Relaxed structures from a DFT study of interstitial H in amorphous InGaZnO4 of low density (5.24 g/cm³)

They can include metastable forms and reference structures, such as a clean host or a free molecule. Learned potentials proposed many of the starting structures, and made any amorphous part.

A periodic cell (Ga24HIn24O96Zn24, charge +1), relaxed in r2SCAN:
169
Lattice="13.3354 0 0 0 13.3354 0 0 0 13.3354" pbc="T T T"
O 13.143 5.088 0.119
O 6.231 8.9 0.136
Ga 11.067 1.296 0.209
In 12.893 9.837 0.318
In 1.088 6.628 0.419
O 9.316 1.907 0.5
Zn 7.411 7.308 0.504
O 4.434 11.272 0.509
O 6.653 0.581 0.614
O 4.511 3.343 0.598
Ga 8.833 3.679 0.578
Ga 5.568 4.863 0.581
O 3.093 6.928 0.643
Zn 4.986 13.019 0.745
Zn 0.066 3.416 0.917
O 10.919 9.992 0.902
O 7.095 3.864 1.095
Ga 1.989 0.928 1.267
Zn 5.944 2.255 1.324
O 1.697 2.705 1.518
O 0.114 8.17 1.453
O 8.742 12.417 1.482
O 11.552 0.224 1.672
In 5.721 10.097 1.72
O 3.686 0.576 1.843
O 9.685 4.608 2.045
In 10.636 11.698 1.958
O 12.001 2.87 2.228
In 3.298 3.8 2.239
H 9.154 5.435 2.21
O 4.893 5.398 2.31
O 7.913 6.676 2.273
O 4.153 8.921 2.398
O 13.196 10.735 2.39
O 0.817 0.325 2.629
In 7.459 0.078 2.725
O 1.925 5.406 2.651
In 3.482 6.956 2.763
Ga 12.527 1.232 2.885
O 5.889 11.941 2.949
Ga 0.065 8.983 3.116
O 7.254 9.566 3.117
O 5.966 1.504 3.249
Ga 11.094 4.194 3.19
Zn 6.537 5.547 3.329
Ga 0.903 11.938 3.306
O 12.331 5.559 3.38
O 2.703 11.538 3.407
Ga 7.867 7.918 3.67
Ga 3.182 9.791 3.686
In 4.24 13.064 3.768
Ga 0.677 4.959 3.922
O 1.706 8.714 3.926
O 10.452 11.424 4.004
O 3.862 3.15 4.179
O 0.618 3.183 4.424
O 12.203 8.59 4.406
O 12.008 1.068 4.613
O 8.201 0.314 4.73
Ga 5.618 2.687 4.664
O 6.583 4.221 4.743
O 6.607 7.011 4.671
O 9.25 8.237 4.844
Zn 10.655 9.656 4.84
In 6.584 10.669 4.753
O 10.711 3.701 4.879
Zn 12.164 6.72 4.94
O 3.553 6.945 4.868
O 4.494 9.889 4.95
O 0.308 11.886 5.054
O 2.924 0.471 5.153
Ga 9.548 12.442 5.246
In 2.319 2.398 5.323
Zn 12.302 2.785 5.52
O 0.676 5.868 5.556
Zn 1.877 7.52 5.632
O 5.546 12.325 5.709
Ga 12.468 13.104 5.792
O 8.261 11.333 5.906
In 5.119 7.807 5.967
Zn 1.816 12.611 6.145
Ga 6.891 0.215 6.172
O 5.81 1.75 6.242
Ga 6.975 5.112 6.316
O 8.776 5.516 6.289
Ga 9.448 7.197 6.378
O 10.828 12.775 6.548
O 11.248 6.861 6.616
O 6.463 9.504 6.58
Zn 10.236 4.268 6.666
O 10.561 9.789 6.885
In 4.554 10.661 6.935
O 0.362 0.357 7.03
Zn 0.587 4.615 7.125
O 1.705 2.922 7.181
O 0.969 8.301 7.153
O 12.188 3.594 7.297
O 5.939 6.344 7.292
In 8.381 9.916 7.416
O 3.893 8.713 7.466
O 2.64 11.551 7.479
In 12.187 8.502 7.562
O 7.004 3.908 7.717
Zn 11.237 11.395 7.837
O 7.568 0.233 7.898
O 8.707 7.935 7.899
Zn 1.434 10.102 7.977
Ga 0.97 1.576 8.245
In 5.851 2.263 8.42
O 9.761 3.431 8.406
O 12.864 10.423 8.368
O 1.492 5.263 8.724
In 7.095 7.041 8.856
O 4.87 11.017 8.984
Ga 11.578 3.023 9.059
Zn 3.612 5.151 9.121
In 1.486 7.337 9.079
In 8.897 1.228 9.191
O 4.309 3.46 9.159
Ga 8.179 4.071 9.151
In 3.425 12.591 9.241
O 5.136 0.497 9.326
O 2.299 0.929 9.331
O 8.032 10.791 9.267
O 12.733 7.603 9.373
O 10.859 1.348 9.578
O 13.29 2.227 9.606
In 4.238 8.823 9.55
In 6.512 12.292 9.615
O 3.449 6.863 9.742
O 2.073 9.342 9.679
O 10.835 11.736 9.719
O 7.466 2.534 9.898
O 8.173 5.69 9.967
Zn 0.644 4.208 10.119
O 6.241 8.401 10.09
Zn 3.051 2.51 10.173
O 12.043 4.424 10.216
Zn 12.533 10.709 10.289
Ga 9.231 11.52 10.486
Zn 11.654 0.044 10.714
O 8.249 13.139 10.744
O 13.325 12.414 10.839
Ga 12.376 7.701 11.149
O 3.098 12.024 11.25
O 1.825 3.317 11.353
Zn 9.165 6.285 11.536
O 6.061 11.294 11.481
Zn 1.914 9.157 11.625
In 7.166 9.473 11.631
Zn 0.552 1.907 11.67
O 3.902 9.141 11.743
O 11.905 9.457 11.677
O 11.077 6.697 11.865
O 0.77 7.582 11.871
Ga 1.398 12.258 11.984
O 8.866 10.706 12.058
Ga 4.361 10.919 12.062
In 11.554 4.646 12.193
O 8.589 7.958 12.366
O 10.573 13.283 12.378
O 9.488 4.53 12.454
Zn 10.053 9.251 12.676
O 12.279 2.473 12.766
O 1.232 10.598 12.77
In 8.483 0.006 12.9
O 1.366 0.508 12.92
O 5.944 6.286 12.928
Zn 4.558 7.699 12.954

A periodic cell (Ga24HIn24O96Zn24, charge +1), relaxed in HSE06:
169
Lattice="13.3354 0 0 0 13.3354 0 0 0 13.3354" pbc="T T T"
O 13.159 5.089 0.12
Ga 11.063 1.309 0.208
O 6.226 8.9 0.155
In 12.889 9.859 0.322
In 1.075 6.648 0.395
O 9.32 1.942 0.495
Zn 7.397 7.297 0.519
O 4.47 11.276 0.492
O 6.632 0.607 0.595
O 4.502 3.357 0.627
Ga 8.842 3.711 0.585
Ga 5.553 4.873 0.593
O 3.062 6.939 0.672
Zn 4.97 13.036 0.749
Zn 0.064 3.422 0.941
O 10.92 10.039 0.876
O 7.098 3.886 1.057
Ga 1.986 0.932 1.281
Zn 5.962 2.284 1.324
O 0.09 8.171 1.423
O 1.702 2.705 1.535
O 8.704 12.465 1.458
O 11.52 0.219 1.665
In 5.708 10.096 1.727
O 3.673 0.559 1.867
In 10.566 11.714 1.933
O 9.676 4.618 2.069
O 12.002 2.861 2.245
H 9.152 5.443 2.237
In 3.296 3.799 2.261
O 4.889 5.408 2.321
O 7.915 6.686 2.292
O 4.157 8.916 2.413
O 13.236 10.714 2.376
O 0.79 0.306 2.606
In 7.433 0.085 2.731
O 1.946 5.389 2.699
In 3.475 6.952 2.777
Ga 12.502 1.208 2.878
O 5.872 11.956 2.951
Ga 0.072 8.971 3.092
O 7.237 9.586 3.122
O 6 1.544 3.237
Ga 11.087 4.18 3.204
Ga 0.902 11.93 3.299
O 12.331 5.531 3.405
Zn 6.523 5.576 3.354
O 2.697 11.522 3.408
Ga 7.863 7.94 3.671
Ga 3.178 9.779 3.695
In 4.215 13.033 3.772
Ga 0.68 4.949 3.945
O 1.706 8.694 3.905
O 10.431 11.418 3.969
O 3.865 3.143 4.188
O 12.201 8.585 4.367
O 0.635 3.186 4.465
O 12.011 1.055 4.609
O 8.195 0.297 4.724
Ga 5.625 2.696 4.664
O 6.598 7.05 4.667
O 6.57 4.24 4.762
O 9.249 8.235 4.841
Zn 10.659 9.651 4.83
In 6.57 10.677 4.758
O 10.695 3.671 4.881
Zn 12.174 6.733 4.939
O 3.565 6.976 4.875
O 4.48 9.916 4.959
O 0.314 11.891 5.045
O 2.921 0.47 5.144
Ga 9.547 12.428 5.229
In 2.336 2.394 5.336
Zn 12.298 2.773 5.517
O 0.677 5.87 5.565
Zn 1.872 7.519 5.628
O 5.556 12.329 5.715
Ga 12.474 13.097 5.787
O 8.27 11.309 5.876
In 5.131 7.808 5.979
Zn 1.817 12.611 6.149
Ga 6.889 0.231 6.168
O 5.811 1.762 6.24
Ga 6.988 5.101 6.337
O 8.782 5.523 6.298
Ga 9.454 7.203 6.376
O 10.837 12.744 6.522
O 11.253 6.89 6.612
O 6.458 9.514 6.568
Zn 10.223 4.247 6.665
O 10.568 9.779 6.884
In 4.554 10.653 6.941
O 0.362 0.36 7.021
Zn 0.594 4.598 7.127
O 1.724 2.907 7.187
O 0.97 8.306 7.156
O 12.192 3.58 7.299
O 5.972 6.353 7.295
In 8.377 9.917 7.391
O 3.925 8.709 7.476
O 2.645 11.549 7.481
In 12.192 8.505 7.575
O 7.009 3.9 7.731
Zn 11.225 11.385 7.845
O 7.564 0.271 7.89
O 8.699 7.949 7.887
Zn 1.43 10.104 7.993
Ga 0.975 1.566 8.245
In 5.862 2.257 8.429
O 9.765 3.44 8.415
O 12.857 10.417 8.384
O 1.496 5.263 8.723
In 7.114 7.047 8.858
O 4.867 11.022 8.975
Ga 11.579 3.014 9.056
Zn 3.599 5.13 9.123
In 1.497 7.334 9.064
In 8.886 1.221 9.201
O 4.33 3.448 9.173
Ga 8.186 4.069 9.157
O 8.042 10.857 9.194
In 3.435 12.583 9.24
O 5.144 0.489 9.328
O 2.307 0.909 9.318
O 12.752 7.598 9.364
O 10.841 1.344 9.558
O 13.287 2.208 9.597
In 4.246 8.805 9.552
In 6.504 12.282 9.615
O 3.45 6.858 9.719
O 2.09 9.324 9.673
O 10.821 11.737 9.726
O 7.477 2.535 9.905
O 8.177 5.692 9.961
Zn 0.653 4.186 10.105
O 6.256 8.405 10.079
Zn 3.082 2.47 10.177
O 12.054 4.392 10.232
Zn 12.518 10.729 10.302
Ga 9.208 11.516 10.473
Zn 11.625 0.046 10.714
O 8.233 13.135 10.759
O 13.308 12.428 10.873
Ga 12.396 7.705 11.137
O 3.099 12.01 11.242
O 1.843 3.299 11.33
Zn 9.179 6.279 11.532
O 6.066 11.256 11.454
Zn 1.918 9.159 11.616
Zn 0.571 1.907 11.687
O 3.907 9.136 11.739
In 7.155 9.435 11.656
O 11.925 9.446 11.682
O 11.098 6.696 11.838
O 0.787 7.57 11.849
O 8.867 10.622 11.99
Ga 1.403 12.259 11.985
Ga 4.371 10.912 12.051
In 11.577 4.66 12.192
O 8.584 7.926 12.392
O 10.533 13.321 12.374
O 9.527 4.544 12.474
Zn 10.064 9.224 12.664
O 12.295 2.468 12.783
O 1.219 10.596 12.756
In 8.46 0.1 12.897
O 1.403 0.502 12.925
O 5.916 6.293 12.941
Zn 4.535 7.7 12.974

A periodic cell (Ga24HIn24O96Zn24, charge -1), relaxed in r2SCAN:
169
Lattice="13.3354 0 0 0 13.3354 0 0 0 13.3354" pbc="T T T"
Ga 11.079 1.221 0.056
O 9.339 1.884 0.128
O 13.131 5.087 0.125
O 6.241 8.925 0.189
In 12.914 9.817 0.336
O 6.612 0.631 0.483
In 1.097 6.605 0.523
O 4.445 11.264 0.528
O 4.505 3.357 0.582
Ga 8.873 3.591 0.641
Zn 7.408 7.314 0.58
Ga 5.542 4.901 0.68
O 3.107 6.964 0.668
Zn 5.023 13.015 0.666
Zn 0.048 3.399 0.904
O 10.931 9.944 0.904
Ga 1.976 0.955 1.201
O 7.09 3.858 1.172
Zn 5.886 2.226 1.306
O 8.606 12.263 1.37
O 1.711 2.73 1.494
O 0.115 8.168 1.513
O 11.471 0.203 1.593
O 3.665 0.552 1.728
In 5.732 10.126 1.783
In 10.521 11.679 1.875
O 12.033 2.841 2.223
In 3.292 3.837 2.248
O 9.451 4.29 2.259
O 4.852 5.332 2.368
O 7.751 6.683 2.353
O 4.135 8.938 2.432
O 13.242 10.746 2.369
O 0.789 0.309 2.535
H 8.56 1.717 2.592
O 1.864 5.462 2.615
In 7.594 0.266 2.717
Ga 12.47 1.166 2.812
In 3.592 6.929 2.785
Zn 7.628 4.821 2.954
O 5.986 11.984 2.982
Ga 10.993 4.095 3.171
Ga 0.042 9.029 3.155
O 5.773 1.46 3.274
O 7.082 9.399 3.266
Ga 0.954 11.951 3.268
O 12.223 5.497 3.355
O 2.758 11.57 3.383
Ga 3.181 9.812 3.727
In 4.283 13.143 3.671
Ga 7.704 7.753 3.826
Ga 0.601 4.959 3.86
O 10.476 11.438 3.939
O 1.659 8.826 4.017
O 3.859 3.278 4.241
O 0.633 3.202 4.418
O 12.134 8.609 4.392
O 12.033 1.016 4.564
Ga 5.625 2.752 4.613
O 6.803 4.145 4.591
O 9.225 8.136 4.835
Zn 10.53 9.643 4.811
In 6.576 10.715 4.784
O 8.162 0.22 4.87
O 10.716 3.603 4.889
Zn 12.081 6.725 4.861
O 3.547 7.004 4.894
O 4.48 9.918 5.006
O 0.38 11.892 5.028
O 2.945 0.51 5.087
O 6.666 6.888 5.11
Ga 9.555 12.396 5.234
In 2.336 2.436 5.329
Zn 12.331 2.735 5.483
O 0.616 5.899 5.479
Zn 1.821 7.524 5.585
O 8.426 11.056 5.741
O 5.569 12.324 5.815
Ga 12.503 13.071 5.759
Ga 6.97 5.256 6.126
In 5.052 7.873 6.069
Zn 1.869 12.653 6.118
Ga 6.858 0.271 6.216
O 5.796 1.809 6.221
O 8.808 5.497 6.354
Ga 9.489 7.175 6.401
O 10.868 12.716 6.513
Zn 10.22 4.187 6.628
O 11.287 6.839 6.614
O 6.421 9.546 6.678
O 10.577 9.716 6.894
O 0.387 0.399 6.983
In 4.55 10.744 6.983
Zn 0.493 4.656 7.058
O 0.997 8.303 7.147
O 1.673 2.981 7.16
O 12.156 3.53 7.281
In 8.385 9.892 7.427
O 5.697 6.339 7.527
In 12.233 8.481 7.548
O 3.814 8.819 7.511
O 2.631 11.634 7.526
O 6.93 4.038 7.579
Zn 11.259 11.34 7.799
O 7.632 0.14 7.886
O 8.697 7.909 7.907
Zn 1.495 10.095 7.982
Ga 0.972 1.619 8.218
In 5.798 2.337 8.344
O 12.909 10.424 8.326
O 9.711 3.36 8.36
O 1.266 5.324 8.659
Zn 4.315 5.471 8.739
In 7.104 7.076 8.897
Ga 11.549 2.975 9.039
O 4.345 3.635 9.018
Ga 8.14 4.118 8.995
In 1.541 7.311 9.042
O 4.828 11.056 9.053
O 5.185 0.513 9.224
In 8.861 1.248 9.173
O 2.379 1.11 9.287
O 8.042 10.786 9.257
In 3.422 12.706 9.273
O 12.778 7.662 9.4
O 10.828 1.309 9.563
O 13.26 2.197 9.589
In 4.232 8.871 9.587
In 6.521 12.286 9.597
O 3.517 6.872 9.668
O 2.053 9.32 9.718
O 10.858 11.679 9.676
O 7.406 2.589 9.761
Zn 2.985 2.873 10.015
O 8.169 5.67 9.954
Zn 0.542 4.302 10.076
O 6.243 8.43 10.133
O 11.93 4.376 10.215
Zn 12.572 10.663 10.252
Ga 9.258 11.516 10.464
Zn 11.682 13.325 10.639
O 0.041 12.39 10.748
O 8.254 13.131 10.714
Ga 12.404 7.704 11.169
O 1.748 3.429 11.292
O 3.115 12.07 11.269
O 6.078 11.317 11.501
Zn 0.566 1.94 11.589
Zn 9.133 6.262 11.571
Zn 1.914 9.134 11.663
In 7.171 9.48 11.686
O 11.929 9.466 11.682
O 11.069 6.702 11.829
O 3.906 9.158 11.771
O 0.755 7.598 11.983
O 8.9 10.659 12.012
Ga 1.391 12.265 11.966
Ga 4.37 10.938 12.074
In 11.531 4.648 12.209
O 10.61 13.138 12.305
O 8.575 7.936 12.408
O 9.489 4.598 12.585
O 12.296 2.456 12.726
Zn 10.076 9.211 12.665
O 1.234 10.617 12.771
O 1.328 0.541 12.857
In 8.451 13.302 12.865
O 5.951 6.292 12.979
Zn 4.578 7.72 13

A periodic cell (Ga24HIn24O96Zn24, charge -1), relaxed in HSE06:
169
Lattice="13.3354 0 0 0 13.3354 0 0 0 13.3354" pbc="T T T"
Ga 11.072 1.236 0.067
O 9.342 1.92 0.14
O 13.137 5.09 0.127
O 6.235 8.928 0.211
In 12.907 9.842 0.337
O 6.579 0.661 0.423
In 1.082 6.621 0.503
O 4.482 11.269 0.508
O 4.507 3.361 0.616
Zn 7.394 7.31 0.604
Zn 4.992 13.044 0.61
Ga 8.88 3.622 0.654
Ga 5.528 4.907 0.699
O 3.072 6.988 0.695
Zn 0.042 3.406 0.922
O 10.929 9.992 0.878
Ga 1.961 0.965 1.193
O 7.095 3.889 1.173
Zn 5.922 2.246 1.31
O 8.567 12.3 1.34
O 1.714 2.735 1.504
O 0.092 8.173 1.481
O 11.439 0.2 1.597
O 3.642 0.533 1.705
In 5.719 10.131 1.794
In 10.459 11.695 1.851
O 12.034 2.83 2.239
In 3.286 3.845 2.264
O 9.454 4.286 2.28
O 4.822 5.35 2.37
O 7.754 6.693 2.38
O 4.14 8.94 2.448
O 13.278 10.733 2.354
O 0.77 0.297 2.508
H 8.464 1.724 2.544
O 1.868 5.454 2.642
In 7.558 0.25 2.734
Ga 12.455 1.147 2.809
In 3.572 6.937 2.797
Zn 7.637 4.829 2.973
O 5.971 11.989 3
Ga 0.053 9.022 3.129
Ga 10.993 4.077 3.19
O 5.748 1.459 3.275
O 7.061 9.409 3.281
Ga 0.962 11.949 3.255
O 12.221 5.471 3.381
O 2.76 11.565 3.375
In 4.258 13.152 3.627
Ga 3.183 9.812 3.737
Ga 7.693 7.766 3.844
Ga 0.604 4.955 3.878
O 10.434 11.424 3.904
O 1.664 8.812 3.992
O 3.853 3.275 4.247
O 12.135 8.604 4.348
O 0.644 3.208 4.451
O 12.047 1.001 4.562
Ga 5.617 2.748 4.621
O 6.789 4.144 4.601
O 9.215 8.142 4.846
Zn 10.539 9.632 4.796
In 6.561 10.717 4.798
O 8.169 0.216 4.861
O 10.704 3.568 4.897
Zn 12.093 6.737 4.861
O 3.555 7.029 4.899
O 4.467 9.934 5.022
O 0.396 11.896 5.013
O 2.952 0.512 5.065
O 6.667 6.884 5.123
Ga 9.556 12.384 5.221
In 2.344 2.429 5.335
Zn 12.33 2.721 5.487
O 0.618 5.904 5.483
Zn 1.817 7.53 5.581
O 8.41 11.071 5.745
Ga 12.52 13.063 5.754
O 5.6 12.306 5.866
Ga 6.981 5.251 6.134
In 5.063 7.863 6.08
Zn 1.888 12.65 6.111
Ga 6.869 0.274 6.217
O 5.799 1.807 6.222
O 8.818 5.503 6.352
Ga 9.495 7.179 6.405
O 10.885 12.686 6.483
Zn 10.205 4.161 6.63
O 11.293 6.87 6.61
O 6.426 9.529 6.661
O 10.581 9.711 6.89
O 0.402 0.398 6.969
In 4.561 10.73 6.995
Zn 0.502 4.643 7.06
O 0.997 8.316 7.148
O 1.692 2.965 7.162
O 12.163 3.518 7.286
In 8.381 9.885 7.402
O 5.722 6.332 7.541
O 3.851 8.809 7.524
O 2.643 11.628 7.524
O 6.95 4.027 7.581
In 12.238 8.487 7.561
Zn 11.245 11.334 7.807
O 7.617 0.225 7.897
O 8.695 7.918 7.903
Zn 1.488 10.104 8
Ga 0.98 1.608 8.216
In 5.831 2.319 8.348
O 12.899 10.419 8.341
O 9.72 3.377 8.38
O 1.265 5.335 8.653
Zn 4.335 5.449 8.75
In 7.116 7.085 8.897
Ga 11.56 2.974 9.044
O 4.38 3.61 9.027
Ga 8.145 4.125 9.002
In 1.552 7.311 9.025
O 4.83 11.057 9.051
O 5.189 0.512 9.249
In 8.858 1.262 9.201
O 8.047 10.857 9.179
O 2.384 1.081 9.274
In 3.438 12.695 9.27
O 12.793 7.662 9.392
O 10.817 1.319 9.566
O 13.265 2.179 9.58
O 3.52 6.863 9.649
In 4.241 8.85 9.59
In 6.515 12.286 9.6
O 2.071 9.302 9.711
O 10.841 11.685 9.682
O 7.418 2.604 9.779
O 8.168 5.68 9.949
Zn 3.027 2.818 10.02
Zn 0.572 4.294 10.068
O 6.259 8.437 10.126
O 11.96 4.351 10.237
Zn 12.55 10.677 10.264
Ga 9.23 11.514 10.446
O 8.242 13.13 10.727
Zn 11.651 13.324 10.651
O 0.02 12.395 10.776
Ga 12.421 7.702 11.157
O 1.775 3.408 11.271
O 3.118 12.058 11.262
O 6.084 11.282 11.478
Zn 0.572 1.945 11.589
Zn 9.14 6.261 11.573
Zn 1.915 9.13 11.656
In 7.16 9.447 11.714
O 11.948 9.451 11.689
O 11.083 6.701 11.803
O 3.91 9.15 11.766
O 8.903 10.582 11.942
O 0.772 7.574 11.955
Ga 1.394 12.264 11.959
Ga 4.379 10.926 12.061
In 11.548 4.663 12.209
O 10.572 13.173 12.314
O 8.569 7.911 12.44
O 9.521 4.614 12.607
O 12.304 2.451 12.743
Zn 10.085 9.189 12.656
O 1.347 0.537 12.847
O 1.221 10.614 12.755
In 8.43 0.049 12.862
O 5.927 6.296 13.001
Zn 4.558 7.721 13.023

A periodic cell (Ga24HIn24O96Zn24, charge +1), relaxed in r2SCAN:
169
Lattice="13.3354 0 0 0 13.3354 0 0 0 13.3354" pbc="T T T"
Ga 11.12 1.188 0.136
O 13.244 5.008 0.057
O 6.217 8.939 0.094
In 12.843 9.819 0.271
O 9.359 1.821 0.367
In 1.092 6.612 0.356
Ga 9.133 3.63 0.524
Zn 7.383 7.332 0.469
O 4.482 11.297 0.522
O 6.674 0.614 0.552
O 4.606 3.375 0.554
Ga 5.481 4.979 0.554
O 3.084 6.978 0.634
O 10.863 9.936 0.84
Zn 0.093 3.354 0.925
Zn 5.025 13.046 0.877
O 7.244 4.055 0.992
Zn 6.04 2.312 1.228
Ga 2.017 0.848 1.326
O 0.07 8.131 1.374
O 1.763 2.647 1.454
O 8.72 12.389 1.456
O 11.524 0.169 1.658
In 5.751 10.107 1.713
H 7.608 4.476 1.803
In 10.608 11.63 1.929
O 3.703 0.545 1.989
O 9.629 4.437 2.044
O 12.063 2.848 2.23
In 3.326 3.73 2.22
O 4.843 5.391 2.298
O 7.585 6.787 2.273
O 13.02 10.665 2.374
O 4.252 8.884 2.491
O 0.764 0.297 2.631
O 1.953 5.344 2.637
In 7.513 0.163 2.695
In 3.406 6.958 2.755
Ga 12.479 1.201 2.871
O 5.903 12.047 2.918
O 2.484 11.423 3.036
O 6.343 1.835 3.097
Ga 11.028 4.182 3.118
Ga 13.333 8.894 3.054
O 7.262 9.656 3.124
O 12.347 5.515 3.313
Ga 0.736 11.889 3.252
Zn 6.339 5.731 3.473
Ga 3.082 9.774 3.58
Ga 7.827 7.978 3.656
O 1.688 8.585 3.79
In 4.068 12.682 3.83
Ga 0.666 4.887 3.875
O 10.46 11.38 3.98
O 3.901 3.043 4.122
O 0.67 3.119 4.399
O 12.212 8.518 4.41
O 11.958 1.049 4.604
Ga 5.684 2.704 4.593
O 8.244 0.294 4.719
In 6.583 10.786 4.72
O 6.454 4.338 4.794
O 6.641 7.115 4.795
O 9.26 8.214 4.784
Zn 10.669 9.616 4.819
O 4.246 10.524 4.786
O 10.791 3.772 4.877
Zn 12.129 6.618 4.896
O 3.59 7.025 4.867
O 0.25 11.852 5.035
O 2.87 0.323 5.154
Ga 9.566 12.403 5.22
In 2.365 2.288 5.269
Zn 12.33 2.783 5.473
O 0.691 5.81 5.51
Zn 1.855 7.466 5.591
O 5.635 12.389 5.791
Ga 12.436 13.101 5.788
O 8.29 11.288 5.881
In 5.129 7.747 6.08
Ga 6.955 0.29 6.163
O 5.878 1.81 6.189
Zn 1.726 12.537 6.188
O 8.771 5.479 6.297
Ga 9.418 7.167 6.314
Ga 6.985 5.068 6.384
O 6.356 9.544 6.451
O 10.813 12.731 6.547
O 11.217 6.8 6.577
Zn 10.298 4.293 6.665
O 10.544 9.709 6.864
In 4.529 10.734 6.888
O 0.319 0.324 7.045
O 1.77 2.854 7.126
Zn 0.663 4.554 7.079
O 0.978 8.247 7.119
O 12.261 3.554 7.277
O 5.892 6.262 7.38
O 3.86 8.782 7.395
In 8.328 9.875 7.359
In 12.194 8.433 7.507
O 2.609 11.538 7.52
O 7.08 3.873 7.766
O 8.601 7.899 7.811
Zn 11.23 11.317 7.792
O 7.586 0.32 7.905
Zn 1.439 10.043 7.945
Ga 0.997 1.554 8.216
O 12.865 10.359 8.318
In 5.928 2.232 8.429
O 9.84 3.448 8.416
O 1.578 5.22 8.672
In 7.095 6.981 8.91
Ga 11.653 3.016 9.038
Zn 3.711 5.155 9.036
O 4.882 11.016 8.953
O 4.384 3.454 9.126
In 1.505 7.286 9.06
In 8.964 1.22 9.21
Ga 8.263 4.045 9.194
O 8.04 10.802 9.192
O 5.15 0.493 9.333
O 2.33 0.919 9.303
O 12.745 7.54 9.322
In 3.434 12.575 9.255
In 4.234 8.863 9.508
O 10.923 1.343 9.578
O 0.016 2.215 9.595
O 3.512 6.876 9.64
In 6.531 12.294 9.588
O 2.069 9.303 9.655
O 10.864 11.708 9.67
O 7.54 2.518 9.943
O 8.224 5.675 9.988
O 6.241 8.426 10.035
Zn 3.126 2.489 10.12
Zn 0.747 4.159 10.08
O 12.152 4.441 10.16
Zn 12.561 10.679 10.235
Ga 9.258 11.487 10.426
Zn 11.706 0.003 10.672
O 8.284 13.104 10.712
O 0.034 12.367 10.812
Ga 12.405 7.671 11.097
O 1.913 3.275 11.332
O 3.107 12.003 11.255
O 6.084 11.301 11.452
Zn 9.226 6.241 11.559
Zn 1.917 9.155 11.601
O 11.92 9.423 11.617
In 7.163 9.465 11.591
Zn 0.647 1.883 11.7
O 3.905 9.176 11.712
O 0.813 7.534 11.789
O 11.13 6.682 11.879
O 8.883 10.645 11.979
Ga 1.411 12.219 11.998
In 11.661 4.619 12.128
Ga 4.397 10.945 12.075
O 9.599 4.43 12.309
O 8.568 7.907 12.328
O 10.617 13.163 12.333
Zn 10.05 9.181 12.608
O 12.332 2.398 12.741
O 5.895 6.33 12.848
O 1.221 10.556 12.777
Zn 4.538 7.762 12.93
In 8.498 13.291 12.858
O 1.403 0.447 12.96
